Relaxed surfaces of Fe2AlSi (Pm-3m)

Miller indices refer to the conventional cell with roughly a = 5.6 Å. A slab's termination, or an adsorbate's site, needn't be the most stable one. Unless it was free, the lattice is the bulk crystal's, which may come from another functional.

A (110) slab (12 Al, 24 Fe and 12 Si atoms, net moment 18.5 μB), relaxed in r2SCAN with the first 16 atoms held:
48
Lattice="5.5609 0 0 0 7.8644 0 0 0 24.0328" pbc="T T F"
Fe 1.434 3.932 11.002
Fe 4.127 3.932 11.002
Fe 1.434 0 11.127
Fe 4.127 0 11.127
Al 0 1.966 11.065
Si 2.78 1.966 11.065
Al 0 5.898 11.065
Si 2.78 5.898 11.065
Si 0 0 13.031
Si 2.78 0 13.031
Fe 1.434 1.904 13.031
Fe 4.127 1.904 13.031
Al 0 3.932 13.031
Al 2.78 3.932 13.031
Fe 1.434 5.961 13.031
Fe 4.127 5.961 13.031
Al 0 1.95 6.947
Al 0 5.915 6.947
Fe 1.498 0 7.014
Fe 4.063 0 7.014
Si 2.78 1.945 7.093
Si 2.78 5.919 7.093
Fe 1.474 3.932 7.203
Fe 4.087 3.932 7.203
Fe 1.422 2.051 9.032
Fe 4.139 2.051 9.032
Fe 1.422 5.814 9.032
Fe 4.139 5.814 9.032
Al 0 0 9.086
Al 2.78 0 9.158
Si 0 3.932 9.182
Si 2.78 3.932 9.212
Al 0 1.953 14.94
Si 2.78 1.953 14.904
Al 0 5.911 14.94
Si 2.78 5.911 14.904
Fe 1.448 0 15.018
Fe 4.113 0 15.018
Fe 1.449 3.932 15.119
Fe 4.112 3.932 15.119
Fe 1.439 2.033 16.972
Fe 4.122 2.033 16.972
Si 0 3.932 16.956
Fe 1.439 5.832 16.972
Fe 4.122 5.832 16.972
Al 0 0 17.085
Si 2.78 3.932 17.129
Al 2.78 0 17.232

A (111) slab (16 Al, 32 Fe and 16 Si atoms, net moment 22.1 μB), relaxed in r2SCAN with the first 20 atoms held:
64
Lattice="7.8644 0 0 3.9322 6.8107 0 0 0 26.8807" pbc="T T F"
Fe 0 0 11.733
Fe 5.961 3.441 11.835
Fe 9.768 3.441 11.835
Fe 7.864 6.739 11.835
Al 1.966 1.135 12.612
Al 5.898 1.135 12.612
Al 3.932 4.54 12.612
Si 7.864 4.54 12.612
Fe 7.864 2.342 13.389
Fe 5.961 5.64 13.389
Fe 9.768 5.64 13.389
Fe 3.932 2.27 13.491
Al 0 0 14.218
Si 3.932 0 14.218
Si 1.966 3.405 14.218
Si 5.898 3.405 14.218
Fe 7.864 4.54 14.944
Fe 2.028 1.171 15.046
Fe 5.836 1.171 15.046
Fe 3.932 4.469 15.046
Fe 0 0 7.193
Si 2.091 1.207 7.712
Si 5.774 1.207 7.712
Si 3.932 4.396 7.712
Al 7.864 4.54 7.761
Fe 7.864 2.102 8.519
Fe 3.932 2.27 8.479
Fe 5.753 5.76 8.519
Fe 9.976 5.76 8.519
Al 3.932 0.005 9.351
Al 1.97 3.403 9.351
Al 5.894 3.403 9.351
Si 0 0 9.553
Fe 1.902 1.098 10.126
Fe 5.963 1.098 10.126
Fe 3.932 4.615 10.126
Fe 7.864 4.54 10.196
Al 3.932 2.27 11.02
Si 7.864 2.286 11.072
Si 5.912 5.668 11.072
Si 9.817 5.668 11.072
Si 3.932 2.27 15.795
Al 7.864 2.284 15.819
Al 5.91 5.669 15.819
Al 9.819 5.669 15.819
Fe 0 0 16.713
Fe 3.932 0.088 16.727
Fe 2.043 3.361 16.727
Fe 5.822 3.361 16.727
Si 1.925 1.112 17.268
Si 5.939 1.112 17.268
Si 3.932 4.588 17.268
Al 7.864 4.54 17.402
Fe 7.864 2.114 18.391
Fe 5.763 5.754 18.391
Fe 9.966 5.754 18.391
Fe 3.932 2.27 18.47
Si 0 0 19.18
Al 6.253 3.61 19.306
Al 9.476 3.61 19.306
Al 7.864 6.402 19.306
Fe 2.012 1.162 19.614
Fe 5.852 1.162 19.614
Fe 3.932 4.487 19.614

A (210) slab (20 Al, 40 Fe and 20 Si atoms, net moment 27.1 μB), relaxed in r2SCAN with the first 28 atoms held:
80
Lattice="5.5609 0 0 0 12.4347 0 0 0 26.4958" pbc="T T F"
Al 0 0 11.363
Si 2.78 0 11.363
Si 0 6.217 11.363
Si 2.78 6.217 11.363
Fe 1.434 1.845 12.044
Fe 4.127 1.845 12.044
Fe 1.434 8.023 11.965
Fe 4.127 8.023 11.965
Al 0 3.73 12.606
Si 2.78 3.73 12.606
Al 0 9.948 12.606
Al 2.78 9.948 12.606
Fe 1.434 5.615 13.169
Fe 4.127 5.615 13.169
Fe 1.434 11.872 13.248
Fe 4.127 11.872 13.248
Si 0 1.243 13.85
Si 2.78 1.243 13.85
Al 0 7.461 13.85
Si 2.78 7.461 13.85
Fe 1.434 3.05 14.452
Fe 4.127 3.05 14.452
Fe 1.434 9.306 14.531
Fe 4.127 9.306 14.531
Al 0 4.974 15.093
Al 2.78 4.974 15.093
Al 0 11.191 15.093
Si 2.78 11.191 15.093
Fe 1.495 11.566 7.019
Fe 4.066 11.566 7.019
Al 0 1.168 7.466
Si 2.78 1.132 7.564
Al 2.78 7.527 7.652
Al 0 7.58 7.677
Fe 1.499 3.088 8.161
Fe 4.062 3.088 8.161
Fe 1.432 9.479 8.163
Fe 4.129 9.479 8.163
Al 0 5.008 8.783
Si 2.78 5.005 8.92
Si 2.78 11.227 9.001
Si 0 11.254 8.958
Fe 1.426 0.601 9.439
Fe 4.135 0.601 9.439
Fe 1.428 6.842 9.492
Fe 4.133 6.842 9.492
Al 0 2.488 10.143
Al 0 8.712 10.143
Al 2.78 2.479 10.201
Si 2.78 8.701 10.174
Fe 1.419 4.423 10.729
Fe 4.142 4.423 10.729
Fe 1.424 10.585 10.688
Fe 4.137 10.585 10.688
Fe 1.442 0.619 15.72
Fe 4.119 0.619 15.72
Fe 1.425 6.894 15.753
Fe 4.135 6.894 15.753
Al 0 2.462 16.241
Si 2.78 2.468 16.203
Si 0 8.71 16.286
Si 2.78 8.709 16.295
Fe 1.416 10.507 16.996
Fe 4.145 10.507 16.996
Fe 1.444 4.245 17.101
Fe 4.117 4.245 17.101
Al 0 6.162 17.537
Si 2.78 6.178 17.471
Al 0 0.018 17.641
Al 2.78 12.422 17.735
Fe 1.453 2.086 18.266
Fe 4.108 2.086 18.266
Fe 1.43 7.987 18.285
Fe 4.131 7.987 18.285
Si 2.78 9.781 18.641
Al 0 9.839 18.791
Si 0 3.953 19.003
Si 2.78 3.904 19.128
Fe 1.501 5.889 19.518
Fe 4.06 5.889 19.518

A (221) slab (24 Al, 48 Fe and 24 Si atoms, net moment 40.6 μB), relaxed in r2SCAN with the first 37 atoms held:
96
Lattice="7.8644 0 0 3.9322 11.7966 0 0 0 26.1006" pbc="T T F"
Si 1.966 0.655 11.167
Si 5.898 0.655 11.167
Al 3.932 6.554 11.167
Si 7.864 6.554 11.167
Fe 7.864 1.945 11.557
Fe 5.961 7.823 11.616
Fe 9.768 7.823 11.616
Fe 3.932 1.904 11.675
Al 1.966 3.277 12.094
Al 5.898 3.277 12.094
Al 3.932 9.175 12.094
Si 7.864 9.175 12.094
Fe 7.864 4.65 12.513
Fe 3.932 4.608 12.631
Fe 5.961 10.527 12.572
Fe 9.768 10.527 12.572
Al 0 0 13.021
Si 3.932 0 13.021
Si 1.966 5.898 13.021
Si 5.898 5.898 13.021
Fe 7.864 7.188 13.411
Fe 2.028 1.269 13.47
Fe 5.836 1.269 13.47
Fe 3.932 7.147 13.528
Si 3.932 2.621 13.948
Al 7.864 2.621 13.948
Al 5.898 8.52 13.948
Al 9.83 8.52 13.948
Fe 2.028 3.974 14.426
Fe 5.836 3.974 14.426
Fe 7.864 9.893 14.367
Fe 3.932 9.851 14.485
Si 3.932 5.243 14.875
Al 7.864 5.243 14.875
Si 5.898 11.141 14.875
Si 9.83 11.141 14.875
Fe 3.932 0.635 15.265
Fe 7.864 0.667 7.204
Si 2.019 1.979 7.432
Si 5.845 1.978 7.432
Fe 3.932 3.261 7.731
Fe 7.864 3.181 7.913
Al 1.961 4.622 8.211
Al 5.904 4.622 8.211
Al 7.864 10.479 8.312
Si 3.931 10.367 8.422
Fe 1.848 0.029 8.745
Fe 6.016 0.029 8.745
Fe 3.932 6.018 8.671
Fe 7.865 5.991 8.882
Al 3.932 1.336 9.252
Si 5.852 7.263 9.32
Si 9.877 7.263 9.32
Si 7.864 1.312 9.462
Fe 3.932 8.443 9.642
Fe 1.902 2.598 9.719
Fe 5.962 2.599 9.719
Fe 7.864 8.383 9.703
Al 3.932 3.952 10.238
Al 5.88 9.808 10.214
Al 9.848 9.808 10.214
Si 7.864 3.88 10.29
Fe 1.86 5.293 10.624
Fe 6.005 5.293 10.624
Fe 7.864 11.142 10.688
Fe 3.932 11.167 10.654
Fe 7.864 0.603 15.391
Fe 5.826 6.542 15.438
Fe 9.903 6.542 15.438
Si 3.932 7.858 15.65
Al 1.981 1.955 15.773
Al 5.883 1.955 15.773
Al 7.864 7.876 15.805
Fe 3.932 3.377 16.319
Fe 7.864 3.272 16.366
Fe 5.758 9.269 16.401
Fe 9.971 9.269 16.401
Si 1.942 4.544 16.579
Si 5.922 4.543 16.579
Si 3.932 10.581 16.715
Al 7.864 10.359 16.871
Fe 5.849 11.731 17.292
Fe 9.88 11.731 17.292
Fe 7.864 5.73 17.395
Fe 3.932 5.987 17.468
Si 7.864 1.331 17.646
Al 3.932 1.265 17.734
Al 6.215 7.421 17.877
Al 9.514 7.421 17.877
Fe 3.932 8.494 17.937
Fe 1.919 2.638 18.15
Fe 5.946 2.637 18.15
Si 7.864 3.754 18.759
Fe 1.927 5.121 18.847
Fe 5.938 5.121 18.847
Al 3.932 3.717 18.929
